Relaxed crystal structures

NaLaPdO3 (C2/m), relaxed in r2SCAN:
{"group": "C2/m", "cell": {"a": 13.248, "b": 3.964, "c": 6.789, "beta": 107.29}, "sites": [["Na", "4i", 0.1459, 0, 0.0754], ["La", "4i", 0.1517, 0, 0.5972], ["Pd", "4i", 0.4976, 0, 0.7604], ["O", "4i", 0.0052, 0, 0.2758], ["O", "4i", 0.3353, 0, 0.6538], ["O", "4i", 0.3413, 0, 0.1786]]}

LaAgF4 (P3), relaxed in r2SCAN:
{"group": "P3", "cell": {"a": 6.329, "c": 7.583}, "sites": [["La", "1c", "2/3", "1/3", 0], ["La", "1b", "1/3", "2/3", 0.2638], ["La", "1b", "1/3", "2/3", 0.7579], ["Ag", "1c", "2/3", "1/3", 0.5085], ["Ag", "1a", 0, 0, 0.2115], ["Ag", "1a", 0, 0, 0.6056], ["F", "3d", 0.3955, 0.3171, 0.2425], ["F", "3d", 0.3863, 0.3137, 0.7704], ["F", "3d", 0.6005, 0.6885, 0.0118], ["F", "3d", 0.5999, 0.7016, 0.5081]]}
